Relaxed structures: Cmce LaOS(111) on P4/nmm LaOF(101)

2 cells of LaOS(111) on 4 of LaOF(101), with [01-1] along [010]; the film is strained by +2.3% and −3.1% in the plane and +0.2% along its normal. The learned potential PET-MAD placed the film on the substrate, for up to three pairs of terminations. DFT then relaxed up to 6 Å on each side of the interface, with the rest of the substrate held and the rest of the film rigid, and the same atoms of each slab alone.

The interface (48 F, 88 La, 88 O and 40 S atoms), relaxed in r2SCAN+rVV10:
264
Lattice="-8.1174 0 0 -4.0587 -14.1534 0 0 0 53.76" pbc="T T F"
O -10.146 -12.831 7.239
O -6.087 -12.831 7.239
O -6.087 -5.754 7.239
O -2.029 -5.754 7.239
F -8.113 -9.244 7.255
F -4.054 -9.244 7.255
F -8.113 -2.167 7.255
F -4.054 -2.167 7.255
La -8.114 -13.799 7.921
La -4.055 -13.799 7.921
La -8.114 -6.723 7.921
La -4.055 -6.723 7.921
La -10.148 -10.633 8.129
La -6.089 -10.633 8.129
La -6.089 -3.556 8.129
La -2.03 -3.556 8.129
O -8.116 -11.655 8.879
O -4.058 -11.655 8.879
F -10.145 -8.098 8.911
F -6.087 -8.098 8.911
O -8.116 -4.578 8.879
O -4.058 -4.578 8.879
F -6.087 -1.022 8.911
F -2.028 -1.022 8.911
F -8.115 -14.008 10.483
F -4.056 -14.008 10.483
O -10.147 -10.488 10.498
O -6.088 -10.488 10.498
F -8.115 -6.931 10.483
F -4.056 -6.931 10.483
O -6.088 -3.411 10.498
O -2.029 -3.411 10.498
La -8.117 -11.501 11.233
La -4.059 -11.501 11.233
La -8.117 -4.425 11.233
La -4.059 -4.425 11.233
La -10.15 -8.292 11.451
La -6.092 -8.292 11.451
La -6.092 -1.215 11.451
La -2.033 -1.215 11.451
F -10.147 -12.849 12.179
F -6.088 -12.849 12.179
O -8.117 -9.311 12.179
O -4.059 -9.311 12.179
F -6.088 -5.773 12.179
F -2.029 -5.773 12.179
O -8.117 -2.234 12.179
O -4.059 -2.234 12.179
F -8.117 -11.686 13.842
F -4.059 -11.686 13.842
O -10.147 -8.147 13.842
O -6.088 -8.147 13.842
F -8.117 -4.609 13.842
F -4.059 -4.609 13.842
O -6.088 -1.071 13.842
O -2.029 -1.071 13.842
La -8.117 -9.175 14.561
La -4.059 -9.175 14.561
La -8.117 -2.098 14.561
La -4.059 -2.098 14.561
La -10.147 -13.032 14.785
La -6.088 -13.032 14.785
La -6.088 -5.956 14.785
La -2.029 -5.956 14.785
O -8.117 -14.06 15.504
O -4.059 -14.06 15.504
F -10.147 -10.522 15.504
F -6.088 -10.522 15.504
O -8.117 -6.983 15.504
O -4.059 -6.983 15.504
F -6.088 -3.445 15.504
F -2.029 -3.445 15.504
O -10.147 -12.896 17.167
O -6.088 -12.896 17.167
F -8.117 -9.358 17.167
F -4.059 -9.358 17.167
O -6.088 -5.819 17.167
O -2.029 -5.819 17.167
F -8.117 -2.281 17.167
F -4.059 -2.281 17.167
La -8.117 -13.924 17.886
La -4.059 -13.924 17.886
La -8.117 -6.847 17.886
La -4.059 -6.847 17.886
La -10.147 -10.704 18.11
La -6.088 -10.704 18.11
La -6.088 -3.628 18.11
La -2.029 -3.628 18.11
O -8.117 -11.732 18.829
O -4.059 -11.732 18.829
F -10.147 -8.194 18.829
F -6.088 -8.194 18.829
O -8.117 -4.656 18.829
O -4.059 -4.656 18.829
F -6.088 -1.117 18.829
F -2.029 -1.117 18.829
F -8.117 -14.107 20.491
F -4.059 -14.107 20.491
O -10.147 -10.568 20.491
O -6.088 -10.568 20.491
F -8.117 -7.03 20.491
F -4.059 -7.03 20.491
O -6.088 -3.492 20.491
O -2.029 -3.492 20.491
La -8.127 -11.607 21.21
La -4.063 -11.607 21.215
La -8.1 -4.527 21.207
La -4.061 -4.527 21.211
La -10.12 -8.374 21.429
La -2.062 -1.298 21.438
La -6.056 -8.366 21.453
La -6.113 -1.281 21.455
F -10.187 -12.944 22.145
F -6.045 -5.871 22.146
F -6.13 -12.936 22.179
O -8.075 -9.413 22.175
O -4.026 -9.412 22.177
F -1.988 -5.859 22.167
O -8.148 -2.327 22.179
O -4.103 -2.337 22.179
F -8.228 -11.863 23.771
F -4.139 -11.852 23.785
O -10.045 -8.189 23.771
O -5.993 -8.188 23.833
F -8.011 -4.778 23.756
F -3.969 -4.773 23.778
O -6.175 -1.1 23.832
O -2.135 -1.117 23.787
La -8.079 -9.299 24.506
La -4.006 -9.303 24.52
La -8.162 -2.217 24.506
La -4.103 -2.232 24.527
La -6.295 -13.1 24.745
La -1.824 -6.023 24.709
La -10.344 -13.099 24.845
La -5.881 -6.023 24.833
F -6.133 -10.669 25.17
F -10.157 -10.648 25.165
F -6.083 -3.581 25.156
F -1.981 -3.591 25.172
O -7.969 -7.087 25.52
O -3.769 -7.088 25.49
O -4.205 -0.023 25.546
O -0.28 -0.015 25.501
O -10.575 -13.115 27.287
O -5.637 -6.042 27.267
O -6.611 -12.931 27.714
La -4.5 -14.033 27.82
La -7.612 -7.048 27.833
La -3.582 -6.95 27.81
O -9.604 -5.863 27.751
La -8.621 -14.136 27.855
S -8.739 -9.915 27.945
S -4.259 -9.931 27.89
S -3.801 -2.918 27.916
S -7.357 -2.802 27.961
S -5.409 -8.799 29.241
S -2.55 -1.794 29.183
S -6.873 -1.654 29.636
S -9.293 -8.854 29.663
La -6.773 -11.648 29.772
La -1.323 -4.613 29.815
O -8.89 -12.768 29.88
O -4.714 -12.77 29.858
O -7.308 -5.712 29.877
O -3.4 -5.705 29.868
La -10.851 -11.56 30.175
La -5.373 -4.469 30.16
La -7.218 -7.415 31.613
La -3.196 -7.383 31.602
La -4.887 -0.31 31.605
La -0.902 -0.308 31.61
O -6.939 -13.283 31.839
S -5.073 -9.82 31.826
S -2.997 -2.745 31.823
O -11.02 -13.279 31.906
O -9.272 -6.255 31.855
O -5.203 -6.178 31.893
S -8.075 -10.12 32.886
S -10.175 -10.019 32.882
S -6.045 -3.044 32.886
S -8.145 -2.942 32.882
O -9.103 -13.951 33.863
O -5.085 -13.953 33.904
S -5.058 -10.417 33.87
O -7.074 -6.874 33.863
O -3.055 -6.877 33.904
S -3.028 -3.34 33.87
La -11.158 -12.776 34.251
La -7.101 -12.774 34.254
La -9.129 -5.7 34.251
La -5.072 -5.697 34.254
La -7.083 -8.663 35.521
La -3.026 -8.66 35.524
La -5.053 -1.587 35.521
La -0.997 -1.583 35.524
S -9.132 -11.018 35.894
O -9.1 -7.485 35.869
O -5.079 -7.49 35.912
S -7.102 -3.942 35.894
O -7.071 -0.409 35.869
O -3.05 -0.413 35.912
S -4.019 -11.418 36.889
S -6.119 -11.316 36.884
S -1.99 -4.341 36.889
S -4.09 -4.239 36.884
S -9.119 -11.714 37.872
O -7.117 -8.174 37.906
O -3.018 -8.172 37.865
S -7.09 -4.637 37.872
O -5.088 -1.097 37.906
O -0.989 -1.095 37.865
La -11.163 -14.071 38.256
La -7.103 -14.074 38.253
La -9.134 -6.995 38.256
La -5.073 -6.997 38.253
La -7.088 -9.957 39.526
La -3.027 -9.961 39.523
La -5.059 -2.881 39.526
La -0.998 -2.884 39.523
S -5.076 -12.316 39.896
O -9.141 -8.787 39.914
O -5.044 -8.783 39.871
S -3.046 -5.239 39.896
O -7.112 -1.71 39.914
O -3.015 -1.706 39.871
S -8.081 -12.715 40.891
S -10.181 -12.613 40.886
S -6.051 -5.638 40.891
S -8.151 -5.536 40.886
S -5.069 -12.989 41.88
O -7.082 -9.453 41.858
O -3.055 -9.465 41.9
S -3.04 -5.912 41.88
O -5.053 -2.376 41.858
O -1.026 -2.389 41.9
La -9.135 -8.277 42.213
La -5.058 -8.282 42.209
La -7.105 -1.2 42.213
La -3.028 -1.205 42.209
La -7.092 -11.272 43.527
La -5.063 -4.195 43.527
La -11.173 -11.234 43.599
La -9.144 -4.157 43.599
O -9.121 -10.11 43.779
O -5.084 -10.092 43.81
O -7.092 -3.033 43.779
O -3.055 -3.016 43.81
S -9.127 -14.076 44.49
S -7.097 -6.999 44.49
S -6.12 -13.896 44.753
S -4.019 -13.893 44.76
S -4.091 -6.819 44.753
S -1.989 -6.816 44.76
O -7.105 -10.398 45.739
O -5.076 -3.322 45.739
O -3.043 -10.217 45.799
O -1.014 -3.141 45.799
La -9.063 -9.29 45.946
La -7.034 -2.214 45.946
La -5.144 -9.273 45.957
La -3.114 -2.197 45.957
S -9.138 -14.134 46.581
S -7.109 -7.057 46.581

The strained slab of Cmce LaOS(111) alone (40 La, 40 O and 40 S atoms), relaxed in r2SCAN+rVV10:
120
Lattice="-8.1174 0 0 -4.0587 -14.1534 0 0 0 33.6" pbc="T T F"
S -5.121 -8.788 7.026
S -7.123 -1.507 7.114
S -9.135 -8.996 7.557
La -5.037 -13.467 7.79
La -9.24 -13.447 7.799
La -3.095 -6.699 7.848
La -7.119 -6.666 7.85
O -7.138 -12.544 7.966
O -11.202 -12.339 8.028
O -9.172 -5.605 7.994
O -5.103 -5.538 7.991
S -4.132 -1.784 9.03
S -2.006 -1.801 9.027
S -5.132 -8.774 9.126
S -7.128 -1.596 9.217
S -9.184 -8.952 9.661
O -5.105 -12.674 9.941
O -3.081 -5.718 9.947
O -9.176 -12.653 9.972
O -7.142 -5.679 9.973
La -7.137 -11.53 10.139
La -9.187 -4.533 10.112
La -5.095 -4.514 10.109
La -11.204 -11.5 10.224
La -7.135 -7.409 11.606
La -3.1 -7.407 11.614
La -5.1 -0.331 11.553
La -1.071 -0.324 11.55
O -11.214 -13.282 11.914
O -7.13 -13.272 11.866
S -5.119 -9.811 11.863
O -9.186 -6.238 11.934
O -5.102 -6.226 11.909
S -3.077 -2.729 11.88
S -8.124 -10.134 12.891
S -10.224 -10.032 12.886
S -6.095 -3.057 12.891
S -8.195 -2.956 12.886
O -9.152 -13.965 13.867
O -5.134 -13.967 13.909
S -5.107 -10.43 13.874
O -7.123 -6.888 13.867
O -3.105 -6.89 13.909
S -3.078 -3.354 13.874
La -11.208 -12.79 14.255
La -7.151 -12.788 14.258
La -9.179 -5.713 14.255
La -5.122 -5.711 14.258
La -7.132 -8.677 15.525
La -3.076 -8.674 15.528
La -5.103 -1.6 15.525
La -1.046 -1.597 15.528
S -9.181 -11.032 15.899
O -9.149 -7.499 15.873
O -5.129 -7.503 15.916
S -7.152 -3.955 15.899
O -7.12 -0.422 15.873
O -3.099 -0.427 15.916
S -4.068 -11.431 16.893
S -6.168 -11.33 16.888
S -2.039 -4.354 16.893
S -4.139 -4.253 16.888
S -9.169 -11.728 17.876
O -7.167 -8.187 17.911
O -3.067 -8.185 17.869
S -7.139 -4.651 17.876
O -5.137 -1.111 17.911
O -1.038 -1.109 17.869
La -11.213 -14.085 18.26
La -7.152 -14.087 18.257
La -9.183 -7.008 18.26
La -5.123 -7.011 18.257
La -7.137 -9.971 19.53
La -3.077 -9.974 19.527
La -5.108 -2.894 19.53
La -1.047 -2.897 19.527
S -5.125 -12.329 19.901
O -9.191 -8.801 19.918
O -5.094 -8.796 19.876
S -3.096 -5.253 19.901
O -7.161 -1.724 19.918
O -3.064 -1.72 19.876
S -8.13 -12.728 20.895
S -10.23 -12.627 20.89
S -6.101 -5.652 20.895
S -8.201 -5.55 20.89
S -5.119 -13.003 21.884
O -7.132 -9.467 21.863
O -3.105 -9.479 21.904
S -3.089 -5.926 21.884
O -5.103 -2.39 21.863
O -1.075 -2.402 21.904
La -9.184 -8.29 22.217
La -5.107 -8.296 22.213
La -7.155 -1.214 22.217
La -3.078 -1.219 22.213
La -7.142 -11.286 23.531
La -5.112 -4.209 23.531
La -11.223 -11.247 23.603
La -9.194 -4.171 23.603
O -9.17 -10.123 23.784
O -5.134 -10.106 23.814
O -7.141 -3.047 23.784
O -3.104 -3.029 23.814
S -9.176 -14.089 24.494
S -7.147 -7.013 24.494
S -6.17 -13.91 24.757
S -4.068 -13.906 24.765
S -4.141 -6.833 24.757
S -2.039 -6.829 24.765
O -7.154 -10.412 25.743
O -5.125 -3.335 25.743
O -3.093 -10.231 25.803
O -1.063 -3.154 25.803
La -9.113 -9.304 25.95
La -5.193 -9.287 25.961
La -7.083 -2.227 25.95
La -3.164 -2.21 25.961
S -9.188 -14.147 26.585
S -7.159 -7.071 26.585
